Relaxed structures from a DFT study of gaseous Al(vinyl)Cl; name: chloro(vinyl)aluminium

They can include metastable forms and fragments. An ion may have rearranged or come apart. Learned potentials proposed many of the starting structures.

The neutral form of Al(vinyl)Cl (1 Al, 2 C, 1 Cl and 3 H atoms, doublet), relaxed in ωB97X-D3(BJ):
7
pbc="F F F"
Al 0.382 -1.21 -1.395
C -0.226 0.613 0.719
C -0.739 -0.352 -0.047
H 0.806 0.94 0.616
H -0.811 1.121 1.484
H -1.78 -0.629 0.11
Cl 2.369 -0.483 -1.487

The cation of Al(vinyl)Cl (1 Al, 2 C, 1 Cl and 3 H atoms, charge +1, singlet), relaxed in ωB97X-D3(BJ):
7
pbc="F F F"
Al 0.806 -0.788 -1.125
C -0.381 0.749 0.895
C -0.583 -0.245 0.022
H 0.559 1.285 0.995
H -1.177 1.068 1.564
H -1.548 -0.743 -0.027
Cl 2.324 -1.325 -2.324

The anion of Al(vinyl)Cl (1 Al, 2 C, 1 Cl and 3 H atoms, charge -1, singlet), relaxed in ωB97X-D3(BJ):
7
pbc="F F F"
Al 1.294 1.263 0.529
C -0.07 -0.945 -0.855
C -0.23 -0.019 0.097
H -0.837 -1.669 -1.145
H 0.871 -1.022 -1.406
H -1.204 -0.011 0.6
Cl 0.176 2.403 2.18
